Relaxed structures from a DFT study of a free-standing (101) film of 8 cation layers cut from non-polar orthorhombic (Pbcn) ZrO2; indexed on a 5.0 × 5.6 × 5.2 Å cell, with 2 H2O taken up on each face per 41 Å² cell

They can include metastable forms, forms that only their symmetry keeps from distorting, and reference structures, such as a clean host or a free molecule. Many lattices were held, and may come from another functional. Learned potentials proposed many of the starting structures, and made any amorphous part.

A film (8 H, 36 O and 16 Zr atoms), relaxed in r2SCAN+rVV10:
60
Lattice="5.615 0 0 0 7.2216 0 0 0 31.6" pbc="T T F"
H 1.291 5.33 6.979
H 1.356 2.648 7.489
O 1.287 4.705 7.706
O 1.517 1.761 7.85
H 3.028 6.83 8.451
H 3.23 3.53 8.811
O 2.59 6.79 9.308
O 5.469 6.681 9.509
Zr 0.954 1.217 9.661
O 3.036 3.813 9.713
Zr 1.07 5.015 9.684
O 0.214 3.185 9.854
Zr 3.845 6.766 11.13
O 5.033 1.238 11.22
O 2.329 1.364 11.17
Zr 4.253 3.119 11.323
O 2.083 5.518 11.46
O 4.986 5.097 11.551
O 0.262 3.071 12.92
O 3.027 3.211 12.967
O 3.38 0.035 13.149
Zr 1.584 1.45 13.14
Zr 1.083 4.97 13.174
O 0.555 6.979 13.457
O 5.057 4.994 14.62
Zr 3.932 3.313 14.845
O 2.269 4.903 14.812
Zr 4.457 6.972 14.848
O 2.306 1.782 15.029
O 5.117 1.68 15.177
O 0.51 6.846 16.421
O 3.32 6.748 16.573
Zr 1.167 1.553 16.753
O 3.36 3.629 16.786
Zr 1.695 5.213 16.751
O 0.571 3.533 16.982
O 5.067 1.548 18.141
Zr 4.543 3.557 18.426
O 2.242 1.273 18.453
Zr 4.037 7.077 18.465
O 2.592 5.318 18.633
O 5.358 5.458 18.681
O 0.635 3.435 20.049
O 3.54 3.009 20.139
Zr 1.365 5.416 20.274
O 0.58 0.074 20.376
O 3.284 7.162 20.433
Zr 1.774 1.766 20.47
O 5.406 5.347 21.746
Zr 4.664 0.092 21.941
Zr 4.549 3.517 21.916
O 2.582 4.715 21.884
O 0.149 1.85 22.092
O 3.028 1.742 22.292
H 2.386 4.997 22.786
H 2.588 1.703 23.149
O 4.103 6.77 23.752
O 4.331 3.828 23.894
H 4.262 5.882 24.111
H 4.323 3.204 24.621

A film (8 H, 36 O and 16 Zr atoms), relaxed in r2SCAN+rVV10:
60
Lattice="5.615 0 0 0 7.2216 0 0 0 31.1" pbc="T T F"
H 0.673 1.365 7.009
H 4.449 4.936 7.011
H 5.41 3.721 7.264
O 5.336 4.711 7.316
O 0.279 2.008 7.606
H 1.545 3.22 8.315
O 1.695 3.832 9.058
O 4.251 6.831 9.159
O 1.187 6.9 9.292
Zr 5.395 1.322 9.532
O 4.584 3.288 9.487
Zr 5.489 5.16 9.605
Zr 2.696 6.874 10.649
Zr 2.878 3.33 10.739
O 3.768 1.424 10.883
O 1.177 1.688 11.014
O 3.886 5.161 11.004
O 1.241 5.101 11.153
O 2.483 3.293 12.786
O 2.394 6.996 12.752
O 5.411 7.001 12.898
O 5.442 3.381 12.959
Zr 0.861 1.578 13.133
Zr 0.821 5.207 13.181
Zr 3.812 3.368 14.34
Zr 3.773 7.007 14.303
O 4.836 1.562 14.544
O 4.812 5.202 14.562
O 2.196 1.537 14.714
O 2.199 5.171 14.695
O 3.414 3.364 16.404
O 3.416 6.998 16.385
O 0.801 3.333 16.537
O 0.777 6.973 16.555
Zr 1.84 1.527 16.796
Zr 1.801 5.167 16.759
Zr 4.792 3.329 17.918
Zr 4.751 6.958 17.966
O 0.17 5.155 18.139
O 0.201 1.535 18.201
O 3.218 1.538 18.347
O 3.128 5.242 18.313
O 4.371 3.435 19.946
O 1.725 3.374 20.095
O 4.435 6.846 20.086
O 1.844 7.112 20.218
Zr 2.734 5.207 20.361
Zr 2.915 1.662 20.451
Zr 0.123 3.374 21.494
O 1.028 5.247 21.612
Zr 0.216 7.213 21.568
O 4.424 1.634 21.807
O 1.361 1.705 21.941
O 3.916 4.703 22.041
H 4.065 5.314 22.785
O 5.332 6.527 23.494
O 0.275 3.824 23.784
H 0.201 4.814 23.835
H 1.162 3.599 24.088
H 4.938 7.169 24.091
